Relaxed point defects in Be2SiN2O (Cmc21)

Each is one defect in a periodic cell, named by the atoms that it adds and removes. Nearby atoms may have rearranged, and its site needn't be the most stable one. Unless it was free, the lattice is the bulk crystal's, which may come from another functional.

One O vacancy (Be40N40O19Si20), relaxed in r2SCAN:
119
Lattice="-7.0628 -7.2849 0 -7.0628 7.2849 0 19.7758 0 -9.1749" pbc="T T T"
Be 11.302 -3.299 -9.144
Be 14.124 -3.299 -9.144
Be 9.886 3.987 -9.142
Be 15.54 3.987 -9.142
N 9.892 -5.618 -7.434
O 8.489 -3.253 -7.423
O 11.304 -3.251 -7.424
N 4.239 -0.821 -7.442
N 7.062 -0.821 -7.442
N 9.89 -0.808 -7.444
N 12.713 -0.8 -7.443
N 5.65 1.665 -7.435
N 8.472 1.667 -7.434
N 11.3 1.684 -7.434
N 14.126 1.684 -7.434
O 7.059 4.034 -7.424
O 9.875 4.032 -7.423
N 8.474 6.477 -7.443
Si 8.476 -6.44 -6.885
Be 2.825 -1.685 -6.885
Be 5.65 -1.73 -6.891
Be 8.476 -1.685 -6.884
Be 11.302 -1.679 -6.886
Si 4.24 0.833 -6.884
Si 7.06 0.833 -6.885
Si 9.888 0.844 -6.885
Si 12.713 0.856 -6.884
Be 5.65 3.298 -6.851
Be 7.061 5.606 -6.886
Be 7.084 -3.974 -6.837
Be 9.897 -3.988 -6.848
Be 8.466 3.297 -6.849
Be 11.28 3.311 -6.838
N 1.413 0.813 -5.15
N 7.062 0.809 -5.15
N 9.888 0.813 -5.15
O 1.408 -4.033 -5.131
O 4.227 -4.034 -5.127
O 7.074 -4.034 -5.126
N -0.001 -1.667 -5.143
N 2.824 -1.669 -5.141
N 5.65 -1.672 -5.141
N 8.477 -1.67 -5.14
N -1.412 0.817 -5.15
N 4.238 0.809 -5.15
O 2.829 3.252 -5.129
O 5.65 3.252 -5.131
N 4.238 5.618 -5.142
Be 1.411 -5.603 -4.593
Be 4.236 -5.602 -4.589
Be -0.002 -3.298 -4.56
Be 2.82 -3.298 -4.554
Be 5.651 -3.301 -4.576
Si -1.413 -0.837 -4.594
Si 1.413 -0.839 -4.593
Si 4.239 -0.843 -4.592
Si 7.062 -0.843 -4.591
Be 0.002 1.683 -4.589
Be 2.827 1.683 -4.591
Be 5.65 1.681 -4.594
Be 1.418 3.987 -4.552
Be 4.239 3.987 -4.558
Si 2.825 6.446 -4.591
N -7.062 -0.813 -2.856
N -4.238 -0.812 -2.856
N -1.413 -0.812 -2.858
N 1.413 -0.813 -2.858
N 4.238 -0.814 -2.856
N -1.413 -5.618 -2.85
O -2.825 -3.253 -2.838
O -0.001 -3.253 -2.841
O 2.824 -3.253 -2.838
N -5.65 1.668 -2.849
N -2.825 1.667 -2.846
N 0.001 1.667 -2.845
N 2.825 1.667 -2.846
O -1.412 4.03 -2.839
O 1.414 4.032 -2.835
Si -2.825 -6.447 -2.297
Be -4.238 -3.987 -2.261
Be -1.415 -3.987 -2.273
Be -5.65 -1.684 -2.297
Be -2.826 -1.684 -2.299
Be 0 -1.683 -2.307
Be 2.826 -1.685 -2.298
Si -7.063 0.839 -2.298
Si -4.238 0.84 -2.296
Si -1.412 0.838 -2.295
Si 1.413 0.837 -2.295
Be -5.648 3.298 -2.273
Be -2.822 3.299 -2.264
Be -0.001 3.298 -2.264
Be -1.412 5.598 -2.299
N -5.65 -6.479 -0.56
N -11.299 -1.671 -0.553
N -8.474 -1.668 -0.553
N -5.651 -1.668 -0.552
N -2.827 -1.67 -0.554
N -9.886 0.813 -0.562
N -7.063 0.815 -0.563
N -4.239 0.814 -0.561
N -1.412 0.806 -0.56
O -8.474 3.255 -0.551
O -5.652 3.255 -0.55
N -7.063 5.614 -0.56
O -7.063 -4.034 -0.543
O -4.238 -4.033 -0.542
O -2.824 3.252 -0.543
Be -7.063 -5.605 -0.003
Si -12.712 -0.847 0
Si -9.887 -0.839 -0.003
Si -7.063 -0.837 -0.002
Si -4.238 -0.839 -0.003
Si -1.413 -0.847 0
Be -11.302 1.682 -0.004
Be -8.473 1.689 -0.004
Be -5.653 1.689 -0.003
Be -2.823 1.683 -0.003
Be -7.063 3.987 -0.018
